Relaxed structures from a DFT study of interstitial Al in Al2Ti (Cmmm)

They can include metastable forms and reference structures, such as a clean host or a free molecule. Learned potentials proposed many of the starting structures, and made any amorphous part.

A periodic cell (64 Al and 32 Ti atoms), relaxed in r2SCAN:
96
Lattice="-7.8275 0 7.9828 -7.8275 0 -7.9828 7.8275 -12.0748 0" pbc="T T T"
Al -1.957 -9.991 -5.987
Al -3.914 -8.121 -5.987
Al -1.957 -6.037 -5.987
Al -3.914 -3.954 -5.987
Al -5.871 -2.084 -5.987
Al -7.827 0 -5.987
Ti -3.914 -10.185 -3.991
Ti 0 -10.185 -3.991
Ti -5.871 -7.927 -3.991
Ti -1.957 -7.927 -3.991
Al -3.914 -6.037 -3.991
Al 0 -6.037 -3.991
Ti -5.871 -4.148 -3.991
Ti -1.957 -4.148 -3.991
Ti -7.827 -1.889 -3.991
Ti -3.914 -1.889 -3.991
Al -9.784 0 -3.991
Al -5.871 0 -3.991
Al -5.871 -9.991 -1.996
Al -1.957 -9.991 -1.996
Al 1.957 -9.991 -1.996
Al -7.827 -8.121 -1.996
Al -3.914 -8.121 -1.996
Al 0 -8.121 -1.996
Al -5.871 -6.037 -1.996
Al -1.957 -6.037 -1.996
Al 1.957 -6.037 -1.996
Al -7.827 -3.954 -1.996
Al -3.914 -3.954 -1.996
Al 0 -3.954 -1.996
Al -9.784 -2.084 -1.996
Al -5.871 -2.084 -1.996
Al -1.957 -2.084 -1.996
Al -11.741 0 -1.996
Al -7.827 0 -1.996
Al -3.914 0 -1.996
Ti -7.827 -10.185 0
Ti -3.914 -10.185 0
Ti 0 -10.185 0
Ti 3.914 -10.185 0
Ti -9.784 -7.927 0
Ti -5.871 -7.927 0
Ti -1.957 -7.927 0
Ti 1.957 -7.927 0
Al -7.827 -6.037 0
Al -3.914 -6.037 0
Al 0 -6.037 0
Al 3.914 -6.037 0
Ti -9.784 -4.148 0
Ti -5.871 -4.148 0
Ti -1.957 -4.148 0
Ti 1.957 -4.148 0
Ti -11.741 -1.889 0
Ti -7.827 -1.889 0
Ti -3.914 -1.889 0
Ti 0 -1.889 0
Al -13.698 0 0
Al -9.784 0 0
Al -5.871 0 0
Al -1.957 0 0
Al -5.871 -9.991 1.996
Al -1.957 -9.991 1.996
Al 1.957 -9.991 1.996
Al -7.827 -8.121 1.996
Al -3.914 -8.121 1.996
Al 0 -8.121 1.996
Al -5.871 -6.037 1.996
Al -1.957 -6.037 1.996
Al 1.957 -6.037 1.996
Al -7.827 -3.954 1.996
Al -3.914 -3.954 1.996
Al 0 -3.954 1.996
Al -9.784 -2.084 1.996
Al -5.871 -2.084 1.996
Al -1.957 -2.084 1.996
Al -11.741 0 1.996
Al -7.827 0 1.996
Al -3.914 0 1.996
Ti -3.914 -10.185 3.991
Ti 0 -10.185 3.991
Ti -5.871 -7.927 3.991
Ti -1.957 -7.927 3.991
Al -3.914 -6.037 3.991
Al 0 -6.037 3.991
Ti -5.871 -4.148 3.991
Ti -1.957 -4.148 3.991
Ti -7.827 -1.889 3.991
Ti -3.914 -1.889 3.991
Al -9.784 0 3.991
Al -5.871 0 3.991
Al -1.957 -9.991 5.987
Al -3.914 -8.121 5.987
Al -1.957 -6.037 5.987
Al -3.914 -3.954 5.987
Al -5.871 -2.084 5.987
Al -7.827 0 5.987

A periodic cell (65 Al and 32 Ti atoms), relaxed in r2SCAN:
97
Lattice="-7.8275 0 7.9828 -7.8275 0 -7.9828 7.8275 -12.0748 0" pbc="T T T"
Al -1.953 -9.989 -5.989
Al -3.914 -8.122 -5.989
Al -5.861 -6.042 -5.988
Al -1.967 -6.043 -5.989
Al -3.914 -3.999 -5.989
Al -5.953 -2.326 -5.989
Al -7.837 0 -5.989
Ti -3.914 -1.793 -4.115
Ti -3.914 -10.181 -4.024
Ti -0.016 -10.169 -3.984
Ti -5.863 -7.929 -3.978
Ti -1.965 -7.929 -3.978
Al -7.828 -6.038 -3.982
Al -3.914 -6.049 -3.986
Al 0 -6.038 -3.982
Ti -5.873 -4.179 -3.979
Ti -1.955 -4.18 -3.979
Ti -7.843 -1.907 -3.984
Al -9.787 0 -3.995
Al -5.944 0 -3.713
Al -5.853 -9.966 -1.998
Al -1.975 -9.966 -1.998
Al 1.975 -9.966 -1.996
Al -7.828 -8.116 -1.997
Al -3.914 -8.129 -1.977
Al 0 -8.116 -1.997
Al -5.87 -6.038 -1.997
Al -1.959 -6.038 -1.997
Al -7.828 -3.96 -1.997
Al 0 -3.96 -1.997
Al -3.914 -3.947 -2.017
Al -9.803 -2.11 -1.998
Al -5.853 -2.11 -1.996
Al -1.975 -2.11 -1.996
Al -11.742 0 -2.036
Al -7.827 0 -1.997
Al -3.915 0 -1.958
Al -13.771 0 -0.281
Al -9.712 0 -0.284
Ti -7.844 -10.168 -0.01
Ti 0.015 -10.169 -0.01
Ti 3.913 -10.181 0.03
Ti -9.793 -7.929 -0.017
Ti -5.873 -7.896 -0.015
Ti -1.955 -7.896 -0.016
Ti 1.964 -7.929 -0.016
Al -7.828 -6.038 -0.012
Al -3.914 -6.027 -0.008
Al 0 -6.038 -0.012
Al 3.913 -6.049 -0.009
Ti -9.783 -4.18 -0.016
Ti 1.954 -4.179 -0.015
Ti -5.863 -4.146 -0.016
Ti -1.965 -4.146 -0.017
Ti -7.813 -1.907 -0.01
Ti -3.914 -1.895 0.029
Ti -0.016 -1.907 -0.01
Al -5.869 0 0.001
Al -1.959 0 0.001
Ti -3.914 -10.282 0.121
Ti -11.741 -1.793 0.121
Al 1.953 -9.989 1.994
Al -5.953 -9.75 1.994
Al -1.875 -9.748 1.994
Al -7.878 -8.062 1.994
Al -3.914 -8.077 1.994
Al 0.05 -8.062 1.994
Al -5.861 -6.033 1.994
Al -1.967 -6.033 1.994
Al -7.777 -4.013 1.994
Al -3.914 -3.953 1.994
Al -0.051 -4.013 1.994
Al -9.703 -2.328 1.994
Al -5.875 -2.086 1.994
Al -1.953 -2.086 1.994
Al -12.907 0 1.994
Al -10.568 0 1.994
Al -7.816 0 1.994
Al -3.914 0 1.994
Ti -3.914 -10.282 3.867
Ti 0.015 -10.169 3.999
Ti -5.873 -7.896 4.004
Ti -1.955 -7.896 4.004
Al -3.914 -6.027 3.997
Ti -5.863 -4.146 4.005
Ti -1.965 -4.146 4.005
Ti -7.813 -1.907 3.999
Ti -3.914 -1.895 3.959
Al -5.869 0 3.988
Al -9.712 0 4.272
Al -1.975 -9.965 5.987
Al -3.914 -8.129 5.965
Al -5.87 -6.038 5.986
Al -1.959 -6.038 5.986
Al -3.914 -3.947 6.006
Al -5.853 -2.11 5.985
Al -7.827 0 5.986

A periodic cell (65 Al and 32 Ti atoms), relaxed in r2SCAN:
97
Lattice="-7.8275 0 7.9828 -7.8275 0 -7.9828 7.8275 -12.0748 0" pbc="T T T"
Al -2.022 -9.749 -5.988
Al -3.947 -8.062 -5.988
Al -5.863 -6.042 -5.988
Al -3.846 -4.013 -5.988
Al -5.772 -2.327 -5.988
Al -8.977 0 -5.988
Al -6.639 0 -5.988
Ti 0.018 -10.282 -4.115
Ti -7.81 -1.793 -4.115
Ti -3.913 -10.168 -3.984
Ti -5.861 -7.928 -3.977
Ti -1.942 -7.896 -3.979
Al -7.81 -6.048 -3.985
Al -3.897 -6.037 -3.982
Ti -5.851 -4.179 -3.978
Ti -1.932 -4.146 -3.977
Ti -3.881 -1.906 -3.984
Al -9.84 0 -3.712
Al -5.781 0 -3.71
Al -5.872 -9.965 -1.998
Al -1.922 -9.965 -1.996
Al 1.956 -9.965 -1.996
Al -7.811 -8.128 -1.977
Al -3.897 -8.116 -1.997
Al 0.017 -8.129 -2.017
Al -9.766 -6.037 -1.997
Al -5.855 -6.037 -1.997
Al -1.939 -6.037 -1.997
Al -3.897 -3.959 -1.997
Al -7.81 -3.946 -2.017
Al 0.017 -3.946 -1.977
Al -9.749 -2.109 -1.996
Al -5.872 -2.11 -1.996
Al -1.922 -2.109 -1.997
Al -11.724 0 -1.997
Al -7.811 0 -1.958
Al -3.896 0 -1.997
Al -13.608 0 -0.283
Al -2.013 0 -0.281
Ti -3.881 -10.168 -0.01
Ti 0.017 -10.18 0.03
Ti 3.915 -10.168 -0.01
Ti -9.769 -7.896 -0.015
Ti -5.851 -7.895 -0.015
Ti -1.932 -7.928 -0.016
Ti 1.966 -7.928 -0.016
Al -11.724 -6.037 -0.012
Al -7.81 -6.026 -0.008
Al -3.897 -6.037 -0.012
Al 0.017 -6.048 -0.008
Ti -1.942 -4.179 -0.015
Ti 1.976 -4.179 -0.015
Ti -9.76 -4.146 -0.016
Ti -5.862 -4.146 -0.016
Ti -11.709 -1.906 -0.01
Ti -7.81 -1.895 0.03
Ti -3.912 -1.906 -0.01
Al -9.765 0 0.001
Al -5.856 0 0.001
Ti -7.81 -10.282 0.122
Ti 0.018 -1.793 0.122
Al -1.944 -9.989 1.995
Al 1.978 -9.989 1.995
Al -5.772 -9.747 1.995
Al -7.811 -8.076 1.994
Al -3.846 -8.062 1.994
Al 0.017 -8.122 1.995
Al -9.758 -6.033 1.995
Al -5.863 -6.032 1.995
Al -1.93 -6.042 1.995
Al -7.81 -3.953 1.995
Al -3.947 -4.013 1.995
Al 0.017 -3.998 1.994
Al -2.022 -2.326 1.995
Al -9.771 -2.086 1.994
Al -5.849 -2.086 1.995
Al -11.713 0 1.995
Al -7.811 0 1.994
Al -3.906 0 1.995
Ti -3.881 -10.168 3.999
Ti 0.017 -10.18 3.959
Ti -5.851 -7.895 4.005
Ti -1.932 -7.929 4.005
Al -7.81 -6.026 3.997
Al -3.897 -6.037 4.001
Ti -1.942 -4.179 4.004
Ti -5.862 -4.146 4.005
Ti -7.811 -1.894 3.959
Ti -3.912 -1.906 3.999
Al -9.765 0 3.988
Al -5.856 0 3.988
Al -7.811 0 5.947
Al -1.922 -9.965 5.985
Al -3.897 -8.116 5.986
Al -5.855 -6.037 5.986
Al -3.897 -3.959 5.986
Al -5.872 -2.11 5.985

A periodic cell (65 Al and 32 Ti atoms), relaxed in r2SCAN:
97
Lattice="-7.8275 0 7.9828 -7.8275 0 -7.9828 7.8275 -12.0748 0" pbc="T T T"
Al -1.965 -9.957 -6.007
Al -3.917 -8.112 -5.994
Al -3.89 -3.982 -5.995
Al -5.872 -2.305 -5.896
Al -8.117 0 -5.911
Ti -3.9 -10.169 -4.01
Ti -0.016 -10.169 -3.975
Ti -5.872 -7.893 -4.014
Ti -1.958 -7.923 -3.992
Al -3.907 -6.038 -3.992
Al -0.01 -6.038 -3.992
Ti -5.872 -4.183 -3.97
Ti -1.958 -4.152 -3.992
Ti -7.844 -1.906 -3.975
Ti -3.9 -1.907 -3.975
Al -9.786 0 -3.992
Al -5.872 0 -3.997
Al -5.872 -9.772 -2.089
Al -11.457 0 -2.073
Al -1.952 -9.958 -1.977
Al 1.955 -9.988 -2
Al -7.854 -8.094 -1.99
Al -3.89 -8.094 -1.99
Al 0.001 -8.112 -1.99
Al -9.786 -6.038 -1.99
Al -5.872 -6.04 -1.994
Al -1.958 -6.038 -1.99
Al 1.955 -6.036 -1.994
Al -7.827 -3.963 -1.99
Al -3.917 -3.963 -1.99
Al -0.027 -3.981 -1.99
Al -9.779 -2.118 -1.977
Al -5.872 -2.087 -2
Al -1.965 -2.118 -1.977
Al -7.83 0 -1.995
Al -3.914 0 -1.995
Al -13.7 -0.001 -1.158
Ti -7.712 -10.289 0
Ti -4.031 -10.289 0
Ti 0.018 -10.177 -0.001
Ti 3.893 -10.177 -0.001
Ti -9.786 -7.92 -0.001
Ti -5.872 -7.9 -0.001
Ti -1.958 -7.92 -0.001
Ti 1.956 -7.922 -0.001
Al -7.831 -6.034 -0.001
Al -3.913 -6.034 -0.001
Al -0.004 -6.042 -0.001
Al 3.915 -6.042 -0.001
Ti -9.785 -4.155 -0.001
Ti -5.872 -4.153 -0.001
Ti -1.959 -4.155 -0.001
Ti 1.955 -4.176 -0.001
Ti -7.809 -1.899 -0.001
Ti -3.935 -1.899 -0.001
Ti -11.859 -1.787 -0.001
Ti 0.115 -1.787 0
Al -9.745 0 -0.001
Al -5.872 0 -0.001
Al -1.999 0 -0.001
Al -13.7 0 1.163
Al -1.951 -9.957 1.975
Al 1.955 -9.988 1.998
Al -7.854 -8.094 1.988
Al -3.89 -8.094 1.988
Al 0.001 -8.112 1.988
Al -9.786 -6.038 1.989
Al -5.872 -6.04 1.992
Al -1.958 -6.038 1.989
Al 1.956 -6.036 1.992
Al -7.827 -3.963 1.988
Al -3.917 -3.963 1.988
Al -0.027 -3.982 1.988
Al -9.779 -2.118 1.976
Al -5.872 -2.087 1.998
Al -1.965 -2.118 1.976
Al -7.83 0 1.993
Al -3.914 0 1.993
Al -5.872 -9.77 2.087
Al -11.455 -0.001 2.071
Ti -3.9 -10.169 4.008
Ti -0.016 -10.169 3.973
Ti -5.872 -7.893 4.013
Ti -1.958 -7.923 3.991
Al -3.907 -6.038 3.991
Al -0.01 -6.038 3.99
Ti -5.872 -4.182 3.969
Ti -1.958 -4.152 3.991
Ti -7.843 -1.907 3.973
Ti -3.901 -1.907 3.973
Al -9.785 0 3.991
Al -5.872 0 3.997
Al -5.872 -2.303 5.894
Al -8.114 0 5.909
Al -1.965 -9.958 6.005
Al -3.917 -8.112 5.992
Al -3.89 -3.981 5.993
